Relaxed structures from a DFT study of cyclo[C(CH2CH3)(SiCl3)CHCHCHCH] adsorbed on Ru/Si-terminated CsCl-type RuSi(110)

They can include metastable forms and reference structures, such as a clean host or a free molecule. Learned potentials proposed many of the starting structures, and made any amorphous part.

A slab (C7Cl3H9Ru56Si57), relaxed in rev-vdW-DF2 with the first 56 atoms held:
132
Lattice="14.3579 0 0 -4.786 11.8446 0 0 0 25" pbc="T T F"
Si 3.59 0 6
Si 10.768 0 6
Ru 1.196 0.846 6
Ru 8.375 0.846 6
Si 5.982 1.692 6
Si 13.161 1.692 6
Ru 3.59 2.538 6
Ru 10.768 2.538 6
Si 1.196 3.384 6
Si 8.375 3.384 6
Ru -1.196 4.23 6
Ru 5.982 4.23 6
Si 3.59 5.076 6
Si 10.768 5.076 6
Ru 1.196 5.922 6
Ru 8.375 5.922 6
Si -1.196 6.768 6
Si 5.982 6.768 6
Ru 3.59 7.614 6
Ru 10.768 7.614 6
Si 1.197 8.46 6
Si 8.375 8.46 6
Ru -1.196 9.306 6
Ru 5.982 9.306 6
Si -3.59 10.152 6
Si 3.59 10.152 6
Ru 1.197 10.999 6
Ru 8.375 10.999 6
Si 0 0 8.072
Si 7.179 0 8.072
Ru 4.786 0.846 8.072
Ru 11.965 0.846 8.072
Si 2.393 1.692 8.072
Si 9.572 1.692 8.072
Ru 0 2.538 8.072
Ru 7.179 2.538 8.072
Si 4.786 3.384 8.072
Si 11.965 3.384 8.072
Ru 2.393 4.23 8.072
Ru 9.572 4.23 8.072
Si 0 5.076 8.072
Si 7.179 5.076 8.072
Ru -2.393 5.922 8.072
Ru 4.786 5.922 8.072
Si 2.393 6.768 8.072
Si 9.572 6.768 8.072
Ru 0 7.614 8.072
Ru 7.179 7.614 8.072
Si -2.393 8.46 8.072
Si 4.786 8.46 8.072
Ru 2.393 9.306 8.072
Ru 9.572 9.306 8.072
Si 0 10.152 8.072
Si 7.179 10.152 8.072
Ru -2.393 10.999 8.072
Ru 4.786 10.999 8.072
Ru 1.182 0.835 10.088
Ru 8.408 0.801 10.132
Ru 3.582 2.526 10.087
Ru 10.791 2.51 10.123
Ru -1.2 4.223 10.089
Ru 5.972 4.229 10.077
Ru 1.198 5.925 10.082
Ru 8.379 5.917 10.065
Ru 3.601 7.62 10.089
Ru 10.781 7.616 10.079
Ru -1.187 9.319 10.085
Ru 5.951 9.348 10.129
Ru 1.211 11.005 10.088
Ru 8.34 11.053 10.136
Si 3.59 -0.001 10.189
Si 5.971 1.688 10.173
Si 13.164 1.701 10.23
Si 1.196 3.384 10.174
Si 8.366 3.398 10.173
Si 3.584 5.074 10.187
Si 10.774 5.09 10.174
Si -1.19 6.77 10.184
Si 5.98 6.753 10.175
Si 8.393 8.44 10.17
Si 1.197 8.459 10.174
Si 3.584 10.144 10.226
Si -3.576 10.154 10.18
Si 10.768 0.009 10.262
Ru 4.795 0.845 12.128
Ru 7.158 2.537 12.1
Ru 0.038 2.553 12.136
Ru 2.384 4.225 12.117
Ru 9.578 4.265 12.104
Ru -2.387 5.926 12.122
Ru 4.783 5.911 12.124
Ru 0 7.62 12.118
Ru 7.179 7.582 12.098
Ru 2.366 9.277 12.133
Ru 9.583 9.312 12.105
Si 7.219 10.079 12.126
Ru -2.388 10.998 12.128
Si 0.026 0.025 12.245
Si 9.545 1.735 12.153
Si 4.755 8.422 12.245
Ru 11.89 0.879 12.344
Si 2.431 1.698 12.309
Si 4.766 3.379 12.307
Si 12.009 3.421 12.251
Si 0.007 5.101 12.327
Si 7.166 5.062 12.282
Si 2.374 6.737 12.31
Si 9.582 6.795 12.302
Si -2.386 8.461 12.298
Si -0.017 10.151 12.309
Ru 4.817 11.02 12.344
Si 2.369 11.817 12.259
H 8.297 2.019 14.339
C 5.918 10.712 14.323
C 7.07 11.669 14.357
H 10.041 3.783 14.522
H 6.057 9.658 14.565
H 8.074 11.332 14.618
C 4.731 11.435 14.636
C 11.351 1.112 14.682
H 11.993 1.914 15.049
H 3.832 10.936 15.002
C 9.938 0.935 15.216
C 8.904 2.076 15.268
C 9.447 3.491 15.412
H 8.616 4.206 15.495
H 8.17 1.871 16.066
H 10.095 3.619 16.288
Si 10.234 0.44 17.089
Cl 6.725 10.7 17.374
Cl 3.644 11.751 17.923
Cl 11.013 1.996 18.184

A slab (C7Cl3H9Ru56Si57), relaxed in rev-vdW-DF2 with the first 56 atoms held:
132
Lattice="14.3579 0 0 -4.786 11.8446 0 0 0 25" pbc="T T F"
Si 3.59 0 6
Si 10.768 0 6
Ru 1.196 0.846 6
Ru 8.375 0.846 6
Si 5.982 1.692 6
Si 13.161 1.692 6
Ru 3.59 2.538 6
Ru 10.768 2.538 6
Si 1.196 3.384 6
Si 8.375 3.384 6
Ru -1.196 4.23 6
Ru 5.982 4.23 6
Si 3.59 5.076 6
Si 10.768 5.076 6
Ru 1.196 5.922 6
Ru 8.375 5.922 6
Si -1.196 6.768 6
Si 5.982 6.768 6
Ru 3.59 7.614 6
Ru 10.768 7.614 6
Si 1.197 8.46 6
Si 8.375 8.46 6
Ru -1.196 9.306 6
Ru 5.982 9.306 6
Si -3.59 10.152 6
Si 3.59 10.152 6
Ru 1.197 10.999 6
Ru 8.375 10.999 6
Si 0 0 8.072
Si 7.179 0 8.072
Ru 4.786 0.846 8.072
Ru 11.965 0.846 8.072
Si 2.393 1.692 8.072
Si 9.572 1.692 8.072
Ru 0 2.538 8.072
Ru 7.179 2.538 8.072
Si 4.786 3.384 8.072
Si 11.965 3.384 8.072
Ru 2.393 4.23 8.072
Ru 9.572 4.23 8.072
Si 0 5.076 8.072
Si 7.179 5.076 8.072
Ru -2.393 5.922 8.072
Ru 4.786 5.922 8.072
Si 2.393 6.768 8.072
Si 9.572 6.768 8.072
Ru 0 7.614 8.072
Ru 7.179 7.614 8.072
Si -2.393 8.46 8.072
Si 4.786 8.46 8.072
Ru 2.393 9.306 8.072
Ru 9.572 9.306 8.072
Si 0 10.152 8.072
Si 7.179 10.152 8.072
Ru -2.393 10.999 8.072
Ru 4.786 10.999 8.072
Ru 1.2 0.828 10.091
Ru 8.374 0.835 10.085
Ru 3.58 2.525 10.086
Ru 10.763 2.54 10.079
Ru 5.972 4.221 10.085
Ru -1.214 4.253 10.092
Ru 1.2 5.903 10.073
Ru 8.354 5.913 10.083
Ru 3.586 7.625 10.086
Ru 10.729 7.612 10.084
Ru -1.218 9.33 10.097
Ru 5.991 9.316 10.083
Ru 8.419 10.928 10.14
Ru 1.189 10.996 10.09
Si 3.612 0.019 10.181
Si 10.77 0.001 10.18
Si 5.987 1.695 10.187
Si 13.158 1.716 10.175
Si 1.205 3.384 10.183
Si 8.372 3.382 10.175
Si 3.588 5.079 10.184
Si 10.768 5.076 10.186
Si -1.2 6.792 10.19
Si 5.974 6.767 10.173
Si 8.366 8.448 10.209
Si 1.208 8.469 10.165
Si -3.575 10.116 10.246
Si 3.6 10.156 10.193
Si 14.328 0.07 12.146
Ru 11.968 0.845 12.105
Ru 4.804 0.857 12.127
Ru 7.198 2.538 12.118
Ru -0.002 2.574 12.116
Ru 2.415 4.228 12.126
Ru 9.553 4.232 12.114
Ru -2.38 5.934 12.143
Ru 4.787 5.926 12.117
Ru 0.056 7.615 12.093
Ru 7.136 7.607 12.121
Ru 2.393 9.32 12.126
Ru 4.81 11.007 12.128
Si 9.537 6.749 12.163
Ru -2.434 11.017 12.199
Si 7.209 0.007 12.278
Si 2.41 1.72 12.292
Si 9.583 1.699 12.306
Si 4.819 3.404 12.298
Si 11.953 3.38 12.286
Si 0.035 5.095 12.252
Si 7.155 5.058 12.335
Si 2.418 6.772 12.322
Si 4.758 8.463 12.286
Ru 9.653 9.225 12.318
Si 7.213 10.147 12.282
Si 0.005 10.161 12.25
Si -2.192 8.505 12.642
H 11.371 6.437 14.083
C 10.129 10.226 14.337
C -2.755 10.385 14.307
H 9.47 11.073 14.549
C 9.77 8.878 14.625
C -2.229 8.99 14.578
H 8.762 8.608 14.945
H -2.318 11.227 14.852
H -1.235 8.916 15.036
H 9.054 6.121 15.209
C 11.169 6.677 15.175
C 10.991 8.195 15.236
H 10.186 4.758 15.305
C 10.016 5.795 15.634
H -2.254 6.397 15.684
H 9.916 5.787 16.729
Si -3.442 8.671 17.112
Cl -3.134 10.668 17.48
Cl 9.079 8.226 17.929
Cl -1.988 7.646 18.145

A slab (C7Cl3H9Ru56Si57), relaxed in rev-vdW-DF2 with the first 56 atoms held:
132
Lattice="14.3579 0 0 -4.786 11.8446 0 0 0 25" pbc="T T F"
Si 3.59 0 6
Si 10.768 0 6
Ru 1.196 0.846 6
Ru 8.375 0.846 6
Si 5.982 1.692 6
Si 13.161 1.692 6
Ru 3.59 2.538 6
Ru 10.768 2.538 6
Si 1.196 3.384 6
Si 8.375 3.384 6
Ru -1.196 4.23 6
Ru 5.982 4.23 6
Si 3.59 5.076 6
Si 10.768 5.076 6
Ru 1.196 5.922 6
Ru 8.375 5.922 6
Si -1.196 6.768 6
Si 5.982 6.768 6
Ru 3.59 7.614 6
Ru 10.768 7.614 6
Si 1.197 8.46 6
Si 8.375 8.46 6
Ru -1.196 9.306 6
Ru 5.982 9.306 6
Si -3.59 10.152 6
Si 3.59 10.152 6
Ru 1.197 10.999 6
Ru 8.375 10.999 6
Si 0 0 8.072
Si 7.179 0 8.072
Ru 4.786 0.846 8.072
Ru 11.965 0.846 8.072
Si 2.393 1.692 8.072
Si 9.572 1.692 8.072
Ru 0 2.538 8.072
Ru 7.179 2.538 8.072
Si 4.786 3.384 8.072
Si 11.965 3.384 8.072
Ru 2.393 4.23 8.072
Ru 9.572 4.23 8.072
Si 0 5.076 8.072
Si 7.179 5.076 8.072
Ru -2.393 5.922 8.072
Ru 4.786 5.922 8.072
Si 2.393 6.768 8.072
Si 9.572 6.768 8.072
Ru 0 7.614 8.072
Ru 7.179 7.614 8.072
Si -2.393 8.46 8.072
Si 4.786 8.46 8.072
Ru 2.393 9.306 8.072
Ru 9.572 9.306 8.072
Si 0 10.152 8.072
Si 7.179 10.152 8.072
Ru -2.393 10.999 8.072
Ru 4.786 10.999 8.072
Ru 1.231 0.794 10.136
Ru 8.366 0.835 10.084
Ru 3.579 2.539 10.083
Ru 10.763 2.53 10.084
Ru -1.204 4.233 10.078
Ru 5.978 4.23 10.081
Ru 1.203 5.919 10.078
Ru 8.383 5.918 10.084
Ru 3.593 7.622 10.084
Ru 10.766 7.623 10.096
Ru 5.989 9.314 10.086
Ru -1.241 9.357 10.143
Ru 1.183 10.983 10.086
Ru 8.389 10.996 10.097
Si 3.594 0.002 10.217
Si 10.766 0 10.184
Si 5.989 1.698 10.169
Si 13.15 1.694 10.183
Si 1.195 3.399 10.179
Si 8.375 3.382 10.184
Si 3.591 5.08 10.186
Si 10.77 5.069 10.185
Si -1.195 6.756 10.184
Si 5.982 6.766 10.178
Si 1.209 8.455 10.182
Si 8.369 8.456 10.178
Si -3.599 10.153 10.205
Si 3.589 10.153 10.185
Ru 11.96 0.845 12.126
Ru 4.818 0.871 12.109
Ru 7.179 2.543 12.117
Ru -0.007 2.552 12.103
Ru 2.397 4.238 12.126
Ru 9.575 4.214 12.123
Ru 4.787 5.929 12.12
Ru 11.959 5.921 12.126
Ru 0.01 7.608 12.106
Ru 7.174 7.601 12.114
Ru 2.403 9.305 12.127
Ru 9.561 9.308 12.139
Ru 4.785 11.001 12.124
Si 2.393 1.731 12.199
Si 9.55 6.728 12.248
Si -2.378 8.438 12.226
Si 0.04 10.149 12.224
Si 7.2 0.015 12.305
Si 14.334 0.021 12.264
Si 9.562 1.685 12.297
Si 4.802 3.406 12.31
Si 11.963 3.383 12.297
Si -0.001 5.082 12.303
Si 7.172 5.069 12.301
Si 2.398 6.774 12.296
Si 4.791 8.457 12.297
Si 7.15 10.146 12.271
Ru -2.399 11.013 12.37
H 9.493 9.343 14.149
H 3.718 0.351 14.532
C -2.059 11.735 14.578
H -1.436 9.625 14.69
C -2.263 10.337 14.671
H 10.446 8.068 14.971
C 1.59 0.565 15.21
H 1.456 1.646 15.233
C 9.894 9.002 15.154
H 7.993 8.058 15.493
C -3.483 10.109 15.554
C -4.037 11.492 15.74
C 8.672 8.742 16.025
H 8.114 9.665 16.24
H 9.377 11.699 16.242
H 8.94 8.271 16.98
Cl -2.005 7.736 17.164
Si -2.653 9.684 17.241
Cl -1.046 10.886 17.652
Cl -3.962 9.891 18.808
